Relaxed structures from a DFT study of interstitial Al in Al2Y (Fd-3m)

They can include metastable forms and reference structures, such as a clean host or a free molecule. Learned potentials proposed many of the starting structures, and made any amorphous part.

A periodic cell (64 Al and 32 Y atoms), relaxed in r2SCAN:
96
Lattice="7.8549 7.8549 7.8549 -7.8549 7.8549 7.8549 7.8549 -7.8549 7.8549" pbc="T T T"
Y 0 0 0
Y 1.964 1.964 1.964
Al 2.946 -2.946 2.946
Al 0.982 -0.982 2.946
Al -0.982 0.982 2.946
Al -2.946 2.946 2.946
Y 3.927 0 3.927
Y 0 3.927 3.927
Al 4.909 -2.946 4.909
Al 0.982 0.982 4.909
Al 2.946 2.946 4.909
Al -2.946 4.909 4.909
Al 4.909 4.909 4.909
Y 5.891 -5.891 5.891
Y 1.964 -1.964 5.891
Y -1.964 1.964 5.891
Y 5.891 1.964 5.891
Y -5.891 5.891 5.891
Y 1.964 5.891 5.891
Al 6.873 -2.946 6.873
Al 4.909 -0.982 6.873
Al 2.946 0.982 6.873
Al 0.982 2.946 6.873
Al -0.982 4.909 6.873
Al 6.873 4.909 6.873
Al -2.946 6.873 6.873
Al 4.909 6.873 6.873
Y 3.927 -3.927 7.855
Y 0 0 7.855
Y 7.855 0 7.855
Y -3.927 3.927 7.855
Y 3.927 3.927 7.855
Y 0 7.855 7.855
Al 6.873 -4.909 8.837
Al 8.837 -2.946 8.837
Al 2.946 -0.982 8.837
Al 4.909 0.982 8.837
Al -0.982 2.946 8.837
Al 6.873 2.946 8.837
Al 0.982 4.909 8.837
Al 8.837 4.909 8.837
Al -4.909 6.873 8.837
Al 2.946 6.873 8.837
Al -2.946 8.837 8.837
Al 4.909 8.837 8.837
Y 5.891 -1.964 9.819
Y 1.964 1.964 9.819
Y 9.819 1.964 9.819
Y -1.964 5.891 9.819
Y 5.891 5.891 9.819
Y 1.964 9.819 9.819
Al 2.946 -2.946 10.8
Al 10.8 -2.946 10.8
Al 0.982 -0.982 10.8
Al 8.837 -0.982 10.8
Al -0.982 0.982 10.801
Al 6.873 0.982 10.8
Al -2.946 2.946 10.801
Al 4.909 2.946 10.8
Al 2.946 4.909 10.8
Al 0.982 6.873 10.8
Al -0.982 8.837 10.8
Al -2.946 10.8 10.8
Y 3.927 0 11.782
Y 11.782 0 11.782
Y 0 3.927 11.782
Y 7.855 3.927 11.782
Y 3.927 7.855 11.782
Y 0 11.782 11.782
Al 6.873 -0.982 12.764
Al 0.982 0.982 12.764
Al 8.837 0.982 12.764
Al 2.946 2.946 12.764
Al 10.8 2.946 12.764
Al 4.909 4.909 12.764
Al -0.982 6.873 12.764
Al 6.873 6.873 12.764
Al 0.982 8.837 12.764
Al 2.946 10.8 12.764
Y 5.891 1.964 13.746
Y 1.964 5.891 13.746
Al 2.946 0.982 14.728
Al 10.801 0.982 14.728
Al 0.982 2.946 14.728
Al 8.837 2.946 14.728
Al 6.873 4.909 14.728
Al 4.909 6.873 14.728
Al 2.946 8.837 14.728
Al 0.982 10.8 14.728
Y 3.927 3.927 15.71
Al 6.873 2.946 16.692
Al 8.837 4.909 16.692
Al 2.946 6.873 16.692
Al 4.909 8.837 16.692
Y 5.891 5.891 17.674
Al 6.873 6.873 20.619

A periodic cell (65 Al and 32 Y atoms), relaxed in r2SCAN:
97
Lattice="7.8549 7.8549 7.8549 -7.8549 7.8549 7.8549 7.8549 -7.8549 7.8549" pbc="T T T"
Y 0.074 0.073 0.095
Al 1.062 1.061 2.865
Y 3.832 0.073 3.854
Y 0.074 3.831 3.854
Al 2.94 2.938 4.847
Al 4.897 -2.933 4.901
Al -2.932 4.896 4.901
Al 4.929 4.928 4.932
Al 0.845 0.844 5.287
Y 5.899 -5.895 5.911
Y 5.871 1.96 5.883
Y -5.894 5.898 5.911
Y 1.961 5.87 5.883
Al 6.851 -2.927 6.853
Al 4.897 -0.974 6.859
Al 2.963 0.988 6.89
Al 0.989 2.962 6.89
Al -0.973 4.896 6.859
Al 6.882 4.922 6.886
Al -2.926 6.849 6.853
Al 4.923 6.881 6.886
Y 3.93 -3.923 7.85
Y 7.842 0.015 7.845
Y -3.922 3.929 7.85
Y 0.016 7.841 7.845
Y 3.933 3.932 7.852
Al 6.936 -4.917 8.843
Al 8.799 -2.828 8.799
Al 2.953 -0.988 8.846
Al 4.915 0.971 8.834
Al 6.868 2.935 8.83
Al -0.987 2.951 8.846
Al 0.972 4.914 8.834
Al -4.915 6.935 8.843
Al 2.936 6.867 8.83
Al -2.827 8.797 8.799
Y 5.899 -1.985 9.821
Y 1.966 1.965 9.807
Y -1.984 5.898 9.821
Y 5.863 5.862 9.816
Al 4.892 -4.893 10.793
Al 2.948 -2.941 10.81
Al 10.839 -2.828 10.839
Al 0.989 -0.98 10.82
Al 8.839 -0.965 10.798
Al -0.978 0.987 10.82
Al 6.876 0.961 10.794
Al -2.94 2.947 10.81
Al 4.905 2.93 10.784
Al -4.892 4.891 10.793
Al 2.931 4.904 10.784
Al 0.963 6.875 10.794
Al -0.964 8.838 10.798
Al -2.827 10.837 10.839
Al 8.7 6.494 10.938
Al 6.495 8.698 10.938
Y 3.938 -0.014 11.766
Y 11.793 0.015 11.795
Y 7.819 3.845 11.818
Y -0.013 3.937 11.766
Y 3.846 7.818 11.818
Y 0.016 11.791 11.795
Al 0.985 0.983 12.746
Al 2.95 2.949 12.722
Al 4.902 4.901 12.738
Al 6.886 -1.015 12.752
Al 8.844 0.961 12.761
Al 10.807 2.935 12.77
Al 6.808 6.806 12.83
Al -1.014 6.885 12.752
Al 0.963 8.842 12.761
Al 2.936 10.806 12.77
Y 5.896 1.938 13.741
Y 1.939 5.895 13.741
Y 9.821 5.862 13.774
Y 5.863 9.82 13.774
Al 2.984 0.943 14.609
Al 0.944 2.982 14.609
Al 10.803 0.971 14.722
Al 8.854 2.93 14.732
Al 6.9 4.9 14.736
Al 4.902 6.898 14.736
Al 2.931 8.852 14.732
Al 0.972 10.802 14.722
Y 4.089 4.087 15.549
Y 7.819 7.818 15.791
Al 12.747 0.988 16.674
Al 6.915 2.949 16.688
Al 8.854 4.904 16.706
Al 2.95 6.914 16.688
Al 4.905 8.852 16.706
Al 0.989 12.746 16.674
Y 2.525 2.524 17.113
Y 9.83 1.965 17.671
Y 5.896 5.895 17.698
Y 1.966 9.829 17.671
Al 6.886 6.885 20.651

A periodic cell (65 Al and 32 Y atoms), relaxed in r2SCAN:
97
Lattice="7.8549 7.8549 7.8549 -7.8549 7.8549 7.8549 7.8549 -7.8549 7.8549" pbc="T T T"
Y 1.925 1.862 1.926
Y 3.927 -0.009 3.927
Y -0.031 3.88 3.928
Al 4.911 -2.924 4.911
Al 0.974 0.952 4.914
Al 2.95 2.908 4.925
Al -2.958 4.884 4.914
Y 5.894 1.946 5.894
Y 6.05 -5.75 6.05
Al 6.863 -2.94 6.863
Al 4.892 -0.985 6.867
Al 2.933 0.964 6.877
Al 0.988 2.939 6.858
Al -0.971 4.898 6.858
Al 6.89 4.867 6.891
Al -2.946 6.843 6.877
Al 4.945 6.814 6.99
Y 7.824 -0.018 7.825
Y 3.922 3.915 7.833
Y 0.005 7.832 7.833
Y 7.857 7.81 7.857
Al 8.768 -3.031 8.769
Al 2.924 -0.995 8.838
Al 4.897 0.969 8.829
Al -0.964 2.946 8.812
Al 6.884 2.913 8.843
Al 0.992 4.902 8.803
Al 8.847 4.857 8.847
Al -4.905 6.834 8.838
Al -2.941 8.807 8.829
Al 6.863 -4.937 8.861
Al 2.945 6.855 8.853
Al 4.911 8.821 8.876
Y 5.807 -2.02 9.781
Y 1.977 1.954 9.803
Y -1.956 5.887 9.803
Y 5.899 5.858 9.832
Y 1.948 9.809 9.832
Y 9.89 1.848 9.89
Al 10.661 -3.343 10.661
Al 8.456 -1.139 10.661
Al -0.865 1 10.76
Al 6.853 0.979 10.806
Al 4.909 2.931 10.788
Al -2.91 3.044 10.76
Al 2.95 4.892 10.779
Al 10.8 4.907 10.801
Al 8.837 6.834 10.805
Al 0.983 6.86 10.779
Al -0.979 8.819 10.788
Al 6.866 8.802 10.815
Al -2.931 10.763 10.806
Al 4.892 10.776 10.815
Al 10.879 -0.921 10.879
Y 3.936 -0.018 11.782
Y 0.002 3.912 11.755
Y 7.86 3.887 11.778
Y 3.927 7.837 11.792
Y -0.023 11.77 11.778
Y 12.341 0.541 12.341
Al 2.96 2.921 12.747
Al -0.989 6.87 12.747
Al 12.755 -2.903 12.756
Al 6.853 -0.995 12.779
Al 1.021 0.966 12.766
Al 8.897 0.956 12.756
Al 10.759 3.044 12.8
Al 4.914 4.884 12.752
Al 6.876 6.843 12.764
Al 0.974 8.824 12.752
Al 2.933 10.786 12.764
Y 9.89 -1.91 13.649
Y 5.891 1.949 13.749
Y 1.925 5.835 13.663
Y 5.894 9.804 13.747
Y 9.803 5.887 13.754
Y 1.977 13.713 13.754
Al 2.96 0.947 14.722
Al 1.006 2.918 14.718
Al 8.811 2.945 14.746
Al 6.858 4.898 14.74
Al 4.924 6.86 14.709
Al 2.95 8.834 14.709
Al 0.988 10.768 14.739
Al 10.759 1 14.845
Y 3.927 3.88 15.68
Y 11.755 3.912 15.712
Y 7.832 7.832 15.716
Y 3.922 11.742 15.716
Al 2.806 6.716 16.312
Al 6.858 2.939 16.698
Al 8.802 4.902 16.702
Al 4.901 8.811 16.752
Y 5.793 5.945 17.745
Al 10.778 4.892 18.66
Al 8.852 6.855 18.656
Al 6.989 6.815 20.655

A periodic cell (65 Al and 32 Y atoms), relaxed in r2SCAN:
97
Lattice="7.8549 7.8549 7.8549 -7.8549 7.8549 7.8549 7.8549 -7.8549 7.8549" pbc="T T T"
Al 2.945 -2.947 2.946
Al 0.985 -0.968 2.934
Y 3.924 -0.018 3.925
Y -0.288 3.81 4.05
Al 4.917 -2.956 4.917
Al 0.968 0.97 4.919
Al -3.011 4.919 4.934
Al 2.981 2.83 4.981
Y 1.975 -1.967 5.882
Y 5.898 1.957 5.898
Y 1.845 6 6.168
Al 6.89 -2.948 6.891
Al 4.92 -0.99 6.876
Al 2.941 0.96 6.898
Al 0.955 2.941 6.911
Al -1.034 4.909 6.926
Al 6.855 4.91 6.855
Al -2.966 6.876 6.883
Y 0.043 0.026 7.831
Y 7.848 0.005 7.848
Y 3.918 3.93 7.85
Y 7.86 -7.839 7.86
Y 3.945 -3.928 7.855
Y -0.022 7.879 7.896
Al 6.884 -4.913 8.848
Al 2.976 -0.987 8.838
Al 4.91 0.981 8.836
Al 6.87 2.951 8.826
Al 8.829 4.918 8.829
Al -4.921 6.888 8.841
Al 8.906 -2.935 8.905
Al -0.992 2.942 8.857
Al 0.958 4.899 8.899
Al 2.955 6.892 8.89
Y 5.896 -1.969 9.828
Y 1.967 1.966 9.825
Y 9.821 1.98 9.821
Y -1.973 5.889 9.831
Y 5.89 5.889 9.8
Y 1.969 9.82 9.821
Y 9.855 -5.782 9.857
Al 2.945 -2.947 10.801
Al 1.039 -0.961 10.812
Al 8.766 -0.866 10.764
Al -0.972 1.005 10.816
Al 6.848 1.002 10.805
Al 4.908 2.949 10.771
Al 2.945 4.908 10.801
Al 0.983 6.867 10.83
Al -0.957 8.815 10.796
Al 6.863 8.812 10.785
Al -2.876 10.682 10.837
Al 4.852 10.778 10.789
Al 9.985 -2.955 11.595
Y 3.922 -0.003 11.78
Y 0 3.928 11.801
Y 7.863 3.928 11.77
Y 3.924 7.851 11.776
Al 12.695 -2.958 12.696
Al 2.936 2.925 12.711
Al 4.933 4.918 12.702
Al 6.883 6.875 12.743
Al 6.835 -0.979 12.791
Al 0.976 0.982 12.771
Al 8.827 0.991 12.777
Al 10.812 2.929 12.76
Al -0.979 6.866 12.775
Al 0.98 8.836 12.765
Al 2.915 10.804 12.763
Y 5.913 1.938 13.705
Y 13.74 1.946 13.741
Y 1.945 13.745 13.746
Y 1.973 5.887 13.751
Y 5.848 9.791 13.77
Al 12.752 -0.981 14.715
Al 2.93 0.96 14.72
Al 10.815 1.002 14.736
Al 0.993 2.943 14.741
Al 8.857 2.941 14.717
Al 6.925 4.908 14.675
Al 4.936 6.876 14.69
Al 2.949 8.857 14.703
Al 0.971 10.807 14.725
Y 4.045 3.818 15.433
Y 3.915 11.783 15.719
Al 2.91 6.986 16.62
Al 4.918 0.971 16.679
Al 12.77 0.98 16.684
Al 6.91 2.941 16.664
Al 8.902 4.898 16.667
Al 4.922 8.847 16.682
Y 6.179 6.007 17.55
Al 3.762 4.916 17.862
Al 4.905 10.785 18.667
Y 7.849 3.931 19.627
Y 3.891 7.744 19.598
Al 6.862 6.875 20.607
